Relaxed structures: Sc3GeS2

In Sc3GeS2, a fraction x of the Ge atoms was replaced by Sn. Every composition used one cell of 12 atoms with 2 of these sites, and the atoms and the lattice relaxed.

Sc3GeS2 (P-3m1), relaxed in PBEsol:
{"group": "P-3m1", "cell": {"a": 3.705, "c": 9.155}, "sites": [["Ge", "1b", 0, 0, 0.5], ["S", "2d", "1/3", "2/3", 0.1611], ["Sc", "1a", 0, 0, 0], ["Sc", "2d", "1/3", "2/3", 0.6719]]}

Sc3GeS2 (started in P-3m1), relaxed in r2SCAN+D3(BJ)-ATM:
{"group": "C2/m", "cell": {"a": 6.488, "b": 3.741, "c": 9.221, "beta": 90.03}, "sites": [["Ge", "2c", 0, 0, 0.5], ["S", "4i", 0.1666, 0.5, 0.8396], ["Sc", "2a", 0, 0, 0], ["Sc", "4i", 0.1667, 0.5, 0.3326]]}

Sc6SnGeS4 (C2/m), relaxed in PBEsol:
{"group": "C2/m", "cell": {"a": 20.407, "b": 3.669, "c": 6.238, "beta": 106.99}, "sites": [["Ge", "2a", 0, 0, 0], ["S", "4i", 0.1712, 0, 0.8409], ["S", "4i", 0.1747, 0.5, 0.3413], ["Sc", "4i", 0.0953, 0.5, 0.9451], ["Sc", "4i", 0.1013, 0, 0.4274], ["Sc", "4i", 0.2497, 0.5, 0.7525], ["Sn", "2d", 0, 0.5, 0.5]]}

Sc6SnGeS4 (C2/m), relaxed in r2SCAN+D3(BJ)-ATM:
{"group": "C2/m", "cell": {"a": 20.023, "b": 3.713, "c": 6.542, "beta": 108.77}, "sites": [["Ge", "2d", 0, 0.5, 0.5], ["S", "4i", 0.1701, 0.5, 0.0024], ["S", "4i", 0.1734, 0, 0.509], ["Sc", "4i", 0.0886, 0, 0.7419], ["Sc", "4i", 0.0948, 0.5, 0.277], ["Sc", "4i", 0.2495, 0, 0.2443], ["Sn", "2a", 0, 0, 0]]}

Sc3SnS2 (C2/m), relaxed in PBEsol:
{"group": "C2/m", "cell": {"a": 6.217, "b": 3.594, "c": 10.275, "beta": 90.0}, "sites": [["S", "4i", 0.1664, 0.5, 0.1476], ["Sc", "2a", 0, 0, 0], ["Sc", "4i", 0.1673, 0.5, 0.713], ["Sn", "2c", 0, 0, 0.5]]}
